Relaxed crystal structures

FeCo2Be (Fm-3m), relaxed in OFR2:
{"group": "Fm-3m", "cell": {"a": 5.417}, "sites": [["Fe", "4a", 0, 0, 0], ["Co", "8c", 0.25, 0.25, 0.25], ["Be", "4b", 0.5, 0.5, 0.5]]}
